Relaxed structures from a DFT study of Na on Mg's site next to interstitial H in MgO (Fm-3m)

They can include metastable forms and reference structures, such as a clean host or a free molecule. Learned potentials proposed many of the starting structures, and made any amorphous part.

A periodic cell (HMg79NaO80), relaxed in HSE06:
161
Lattice="4.2019 8.4039 -8.4039 8.4039 8.4039 4.2019 8.4039 -8.4039 4.2019" pbc="T T T"
Mg 4.199 6.304 -6.302
O 6.304 6.306 -6.299
Mg 8.403 6.302 -6.302
Mg 6.291 8.395 -6.301
O 8.412 12.533 -6.294
O 8.403 2.121 -4.185
Mg 10.498 2.103 -4.205
O 12.606 2.104 -4.197
Mg 4.204 4.198 -4.217
O 6.306 4.205 -4.209
Mg 8.406 4.206 -4.203
O 10.501 4.205 -4.203
O 4.205 6.304 -4.203
Mg 6.305 6.304 -4.203
O 8.405 6.306 -4.202
Mg 10.503 6.304 -4.203
O 6.304 8.406 -4.202
Mg 8.403 8.401 -4.196
O 10.501 8.408 -4.205
Mg 12.61 8.4 -4.198
O 8.399 10.522 -4.217
Mg 10.501 10.511 -4.205
O 10.493 12.607 -4.212
Mg 12.612 12.61 -4.196
O 12.619 14.708 -4.187
O 4.207 4.181 -2.152
O 8.401 0.013 -2.084
Mg 10.497 -0.006 -2.098
O 12.603 0 -2.098
O 2.106 2.105 -2.101
Mg 4.205 2.078 -2.132
O 6.301 2.1 -2.104
Mg 8.403 2.1 -2.099
O 10.497 2.095 -2.097
Mg 12.576 2.077 -2.099
O 14.697 2.101 -2.097
Mg 6.324 4.203 -2.126
O 8.404 4.204 -2.098
Mg 10.491 4.199 -2.101
O 12.555 4.181 -2.097
Mg 14.536 4.163 -2.064
O 14.635 6.245 -2.1
O 6.311 6.3 -2.108
Mg 8.404 6.307 -2.098
O 10.502 6.306 -2.104
Mg 12.59 6.31 -2.102
O 8.403 8.41 -2.103
Mg 10.504 8.408 -2.103
O 12.604 8.405 -2.105
Mg 14.724 8.402 -2.101
O 16.811 8.562 -2.098
Mg 8.401 10.502 -2.093
O 10.501 10.508 -2.106
Mg 12.607 10.503 -2.106
O 14.692 10.523 -2.104
Mg 10.506 12.61 -2.095
O 12.601 12.607 -2.103
Mg 14.704 12.609 -2.103
Na 16.871 6.479 -2.037
Mg 4.239 4.162 -0.17
Mg 6.3 -2.1 0.004
O 8.402 -2.099 0.008
Mg 10.507 -2.101 0.003
O 2.105 0.004 0.003
Mg 4.203 -0.009 -0.01
O 6.3 0.002 0.006
Mg 8.405 0.003 0.006
O 10.505 -0.001 0.007
Mg 12.603 0 0.005
Mg 2.098 2.096 -0.002
O 4.204 2.101 -0.009
Mg 6.31 2.095 -0.001
O 8.401 2.103 0.007
Mg 10.5 2.097 0.006
O 12.602 2.1 0.002
Mg 14.704 2.095 0.01
O 6.298 4.193 -0.003
Mg 8.412 4.205 -0.002
O 10.5 4.199 0.005
Mg 12.58 4.202 0.021
O 14.701 4.192 -0.003
Mg 6.295 6.301 0.019
O 8.416 6.303 -0.01
Mg 10.504 6.305 -0.001
O 12.597 6.298 0.004
Mg 14.724 6.299 -0.009
Mg 18.903 6.307 -0.004
Mg 8.403 8.402 0.004
O 10.506 8.406 -0.003
Mg 12.609 8.396 -0.01
O 14.708 8.4 -0.005
Mg 16.809 8.412 0.002
O 18.909 8.407 0.003
Mg 10.504 10.503 -0.005
O 12.605 10.497 -0.01
Mg 14.712 10.504 -0.011
O 10.503 12.603 -0.002
Mg 16.802 4.231 0.074
O 16.809 6.297 0.122
O 4.202 -4.191 2.1
Mg 6.305 -4.198 2.1
O 8.412 -4.201 2.105
Mg 10.497 -4.202 2.085
O 6.303 -2.098 2.101
Mg 8.408 -2.099 2.105
O 10.502 -2.109 2.098
Mg 12.609 -2.094 2.087
O 4.198 -0.005 2.1
Mg 6.308 -0.003 2.104
O 8.403 0.002 2.106
Mg 10.51 -0.006 2.109
O 12.608 0.001 2.102
Mg 14.704 -0.004 2.108
Mg 4.189 2.035 2.09
O 6.286 2.118 2.099
Mg 8.411 2.098 2.106
O 10.506 2.096 2.105
Mg 12.604 2.097 2.107
O 14.707 2.101 2.102
Mg 6.376 4.231 2.099
O 8.426 4.191 2.103
Mg 10.506 4.199 2.107
O 12.603 4.203 2.101
Mg 14.698 4.204 2.113
O 16.804 4.19 2.124
O 6.424 6.298 2.104
Mg 8.429 6.315 2.104
O 10.509 6.306 2.104
Mg 12.606 6.304 2.099
O 14.694 6.301 2.115
Mg 16.806 6.312 2.128
O 18.919 6.302 2.117
O 8.42 8.419 2.103
Mg 10.506 8.407 2.098
O 12.607 8.403 2.097
Mg 14.711 8.398 2.098
O 12.608 -2.159 4.131
Mg 8.388 -4.202 4.193
O 10.533 -4.218 4.23
O 8.399 -2.109 4.197
Mg 10.526 -2.115 4.223
O 10.511 -0.009 4.209
Mg 12.608 -0.002 4.221
O 14.705 -0.002 4.205
O 8.401 2.102 4.199
Mg 10.51 2.101 4.207
O 12.607 2.12 4.188
Mg 14.703 2.103 4.208
O 16.808 2.099 4.204
O 10.506 4.206 4.203
Mg 12.604 4.206 4.2
O 14.706 4.206 4.206
Mg 16.806 4.199 4.206
Mg 10.506 6.304 4.206
O 12.603 6.305 4.204
Mg 8.402 8.401 4.2
H 12.156 -3.568 5.852
Mg 14.709 0.009 6.305
Mg 12.607 2.136 6.303
O 14.725 2.122 6.304
Mg 16.809 2.101 6.303

A periodic cell (HMg79NaO80), relaxed in DD-r2SCAN (33.3% exact exchange):
161
Lattice="4.1658 8.3316 -8.3316 8.3316 8.3316 4.1658 8.3316 -8.3316 4.1658" pbc="T T T"
Mg 4.163 6.25 -6.248
O 6.249 6.251 -6.246
Mg 6.237 8.323 -6.248
O 8.334 12.428 -6.245
Mg 10.407 2.084 -4.169
O 12.498 2.085 -4.161
Mg 4.167 4.162 -4.181
O 6.251 4.169 -4.173
Mg 8.333 4.17 -4.167
O 10.411 4.169 -4.167
O 4.169 6.25 -4.167
Mg 6.25 6.25 -4.167
Mg 10.413 6.249 -4.167
O 8.332 6.252 -4.166
O 6.249 8.334 -4.166
Mg 8.33 8.329 -4.16
O 10.41 8.336 -4.17
Mg 12.501 8.327 -4.162
O 8.327 10.431 -4.182
Mg 10.411 10.42 -4.169
O 10.402 12.498 -4.177
Mg 12.503 12.501 -4.161
O 12.51 14.581 -4.153
O 8.33 2.103 -4.15
O 8.328 0.012 -2.067
Mg 10.406 -0.006 -2.081
O 12.494 0 -2.081
O 2.088 2.087 -2.084
Mg 4.169 2.06 -2.112
O 6.246 2.082 -2.086
Mg 8.33 2.081 -2.082
O 10.406 2.077 -2.079
Mg 12.468 2.06 -2.081
O 14.571 2.082 -2.08
O 4.17 4.146 -2.131
O 12.449 4.145 -2.08
Mg 6.268 4.167 -2.107
O 8.332 4.167 -2.081
Mg 10.401 4.163 -2.083
O 6.256 6.245 -2.09
O 14.511 6.192 -2.082
Mg 8.331 6.253 -2.08
O 10.411 6.251 -2.086
Mg 12.481 6.254 -2.084
O 8.33 8.337 -2.086
Mg 10.413 8.335 -2.085
O 12.495 8.332 -2.087
Mg 14.598 8.328 -2.083
O 16.666 8.486 -2.08
Mg 8.329 10.412 -2.076
O 10.411 10.417 -2.089
Mg 12.498 10.412 -2.088
O 14.565 10.432 -2.086
Mg 10.415 12.501 -2.078
O 12.492 12.498 -2.086
Mg 14.577 12.501 -2.085
Mg 14.417 4.127 -2.048
Na 16.725 6.423 -2.02
Mg 4.2 4.127 -0.162
Mg 6.246 -2.083 0.003
O 8.33 -2.082 0.008
Mg 10.416 -2.084 0.002
O 2.086 0.003 0.003
Mg 4.166 -0.009 -0.01
O 6.246 0.002 0.005
Mg 8.333 0.002 0.005
O 10.414 -0.001 0.006
Mg 12.494 -0.001 0.004
Mg 2.079 2.077 -0.003
O 4.167 2.082 -0.008
Mg 6.255 2.077 -0.002
O 8.329 2.085 0.006
Mg 10.41 2.079 0.005
O 12.494 2.082 0.002
Mg 14.577 2.077 0.01
O 6.244 4.156 -0.003
Mg 8.339 4.169 -0.002
O 10.41 4.163 0.004
Mg 12.474 4.166 0.019
O 14.575 4.156 -0.004
Mg 6.24 6.247 0.019
O 8.343 6.248 -0.01
O 12.489 6.243 0.003
Mg 14.597 6.245 -0.009
Mg 10.413 6.251 -0.002
Mg 18.74 6.253 -0.005
Mg 8.33 8.329 0.003
O 10.416 8.333 -0.003
Mg 12.501 8.324 -0.01
O 14.581 8.328 -0.005
Mg 16.664 8.339 0.001
O 18.747 8.335 0.002
Mg 10.413 10.412 -0.005
O 12.497 10.407 -0.01
Mg 14.585 10.414 -0.011
O 10.413 12.494 -0.002
Mg 16.658 4.194 0.071
O 16.664 6.243 0.118
O 4.166 -4.155 2.082
Mg 6.251 -4.162 2.082
O 8.339 -4.165 2.087
Mg 10.407 -4.166 2.068
Mg 4.165 -2.084 2.083
O 6.248 -2.081 2.083
Mg 8.335 -2.082 2.087
O 10.412 -2.091 2.08
Mg 12.5 -2.077 2.069
O 4.162 -0.006 2.081
Mg 6.253 -0.004 2.085
O 8.33 0.002 2.087
Mg 10.419 -0.006 2.091
O 12.499 0.001 2.084
Mg 14.577 -0.004 2.089
Mg 4.153 2.018 2.072
O 6.231 2.1 2.081
Mg 8.338 2.08 2.087
O 10.416 2.078 2.086
Mg 12.496 2.079 2.089
O 14.581 2.083 2.083
Mg 6.319 4.194 2.08
O 8.353 4.155 2.084
Mg 10.416 4.163 2.088
O 12.495 4.166 2.083
Mg 14.572 4.168 2.094
O 16.659 4.154 2.105
O 6.366 6.243 2.086
Mg 12.498 6.249 2.08
O 14.568 6.246 2.096
O 18.755 6.247 2.097
Mg 8.357 6.259 2.085
O 10.419 6.251 2.085
Mg 16.662 6.258 2.109
O 8.347 8.346 2.085
Mg 10.416 8.334 2.08
O 12.498 8.33 2.079
Mg 14.585 8.326 2.08
O 12.499 -2.139 4.098
Mg 8.317 -4.167 4.157
O 10.44 -4.182 4.192
O 8.327 -2.09 4.161
Mg 10.434 -2.095 4.185
O 10.42 -0.009 4.171
Mg 12.499 -0.003 4.185
O 14.578 -0.002 4.168
O 8.328 2.083 4.162
Mg 10.42 2.083 4.171
O 12.498 2.101 4.152
Mg 14.576 2.084 4.171
O 16.664 2.081 4.167
O 10.415 4.169 4.167
Mg 12.496 4.169 4.164
O 14.58 4.169 4.169
Mg 16.661 4.163 4.17
Mg 10.416 6.249 4.169
O 12.495 6.251 4.168
Mg 8.329 8.329 4.163
H 12.053 -3.526 5.805
Mg 12.498 2.117 6.248
O 14.598 2.103 6.25
Mg 16.664 2.083 6.248
Mg 14.581 0.008 6.251

A periodic cell (HMg79NaO80), relaxed in r2SCAN:
161
Lattice="4.2038 8.4076 -8.4076 8.4076 8.4076 4.2038 8.4076 -8.4076 4.2038" pbc="T T T"
Mg 4.201 6.307 -6.305
O 6.306 6.308 -6.303
Mg 6.294 8.399 -6.305
O 8.415 12.539 -6.297
O 8.406 2.122 -4.188
Mg 10.502 2.103 -4.207
O 12.612 2.105 -4.2
Mg 4.205 4.2 -4.219
O 6.308 4.207 -4.211
Mg 8.41 4.208 -4.205
O 10.506 4.207 -4.205
O 4.207 6.307 -4.205
Mg 6.307 6.307 -4.205
O 8.409 6.309 -4.204
Mg 10.508 6.307 -4.205
O 6.306 8.41 -4.204
Mg 8.406 8.405 -4.198
O 10.505 8.412 -4.208
Mg 12.616 8.403 -4.2
O 8.403 10.527 -4.22
Mg 10.506 10.515 -4.208
O 10.497 12.613 -4.215
Mg 12.618 12.616 -4.199
O 12.625 14.714 -4.19
O 4.209 4.183 -2.152
O 8.404 0.012 -2.086
Mg 10.501 -0.006 -2.1
O 12.608 0 -2.099
O 2.107 2.106 -2.103
Mg 4.207 2.079 -2.132
O 6.303 2.101 -2.105
Mg 8.406 2.1 -2.101
O 10.501 2.096 -2.098
Mg 12.582 2.079 -2.1
O 14.704 2.101 -2.099
Mg 6.326 4.205 -2.127
O 8.408 4.206 -2.1
Mg 10.496 4.2 -2.102
O 12.561 4.183 -2.099
Mg 14.546 4.165 -2.066
O 14.643 6.248 -2.101
O 6.314 6.302 -2.109
Mg 8.407 6.31 -2.099
O 10.506 6.308 -2.105
Mg 12.595 6.312 -2.103
O 8.406 8.413 -2.105
Mg 10.508 8.411 -2.104
O 12.609 8.408 -2.107
Mg 14.731 8.405 -2.102
O 16.818 8.563 -2.099
Mg 8.405 10.507 -2.095
O 10.506 10.512 -2.108
Mg 12.612 10.507 -2.107
O 14.698 10.527 -2.105
Mg 10.51 12.615 -2.097
O 12.606 12.613 -2.105
Mg 14.71 12.615 -2.104
Na 16.878 6.479 -2.039
Mg 4.24 4.165 -0.167
Mg 6.303 -2.102 0.003
O 8.406 -2.101 0.008
Mg 10.511 -2.102 0.002
O 2.106 0.004 0.003
Mg 4.204 -0.009 -0.01
O 6.303 0.002 0.005
Mg 8.409 0.002 0.006
O 10.509 -0.001 0.006
Mg 12.608 0 0.004
Mg 2.098 2.097 -0.003
O 4.206 2.101 -0.009
Mg 6.313 2.096 -0.001
O 8.405 2.104 0.006
Mg 10.505 2.097 0.006
O 12.608 2.101 0.002
Mg 14.71 2.096 0.01
O 6.301 4.195 -0.003
Mg 8.415 4.207 -0.003
O 10.505 4.201 0.004
Mg 12.587 4.204 0.02
O 14.708 4.194 -0.004
Mg 6.297 6.304 0.019
O 8.419 6.305 -0.01
Mg 10.508 6.308 -0.002
O 12.603 6.301 0.004
Mg 14.731 6.302 -0.009
Mg 18.911 6.31 -0.005
Mg 8.407 8.405 0.003
O 10.511 8.409 -0.003
Mg 12.615 8.4 -0.01
O 14.714 8.404 -0.005
Mg 16.816 8.415 0.001
O 18.918 8.411 0.002
Mg 10.508 10.507 -0.006
O 12.611 10.502 -0.011
Mg 14.718 10.509 -0.011
O 10.508 12.608 -0.003
Mg 16.81 4.233 0.072
O 16.816 6.3 0.12
O 4.204 -4.193 2.101
Mg 6.308 -4.2 2.101
O 8.415 -4.203 2.106
Mg 10.502 -4.204 2.086
Mg 4.203 -2.103 2.102
O 6.305 -2.1 2.102
Mg 8.412 -2.101 2.106
O 10.507 -2.11 2.099
Mg 12.614 -2.096 2.087
O 4.2 -0.006 2.1
Mg 6.31 -0.003 2.104
O 8.406 0.002 2.106
Mg 10.514 -0.006 2.11
O 12.613 0.001 2.103
Mg 14.71 -0.004 2.108
Mg 4.191 2.037 2.091
O 6.288 2.119 2.1
Mg 8.414 2.099 2.106
O 10.511 2.096 2.106
Mg 12.61 2.098 2.108
O 14.714 2.102 2.102
Mg 6.377 4.233 2.099
O 8.429 4.193 2.103
Mg 10.51 4.201 2.108
O 12.608 4.205 2.102
Mg 14.705 4.206 2.113
O 16.811 4.192 2.125
O 6.425 6.301 2.105
Mg 8.433 6.317 2.104
O 10.514 6.309 2.104
Mg 12.612 6.307 2.099
O 14.7 6.304 2.115
Mg 16.814 6.315 2.128
O 18.926 6.305 2.117
O 8.423 8.422 2.104
Mg 10.511 8.411 2.099
O 12.612 8.406 2.097
Mg 14.718 8.402 2.099
O 12.614 -2.159 4.134
Mg 8.392 -4.204 4.194
O 10.536 -4.22 4.231
O 8.403 -2.11 4.198
Mg 10.53 -2.115 4.225
O 10.515 -0.009 4.21
Mg 12.613 -0.003 4.223
O 14.711 -0.002 4.206
O 8.405 2.102 4.2
Mg 10.515 2.102 4.209
O 12.612 2.12 4.19
Mg 14.709 2.103 4.209
O 16.816 2.1 4.205
O 10.51 4.207 4.205
Mg 12.61 4.207 4.202
O 14.713 4.207 4.208
Mg 16.813 4.201 4.208
Mg 10.511 6.307 4.207
O 12.609 6.308 4.206
Mg 8.405 8.405 4.201
H 12.158 -3.567 5.853
Mg 14.714 0.008 6.308
Mg 12.612 2.136 6.305
O 14.731 2.123 6.307
Mg 16.816 2.102 6.305
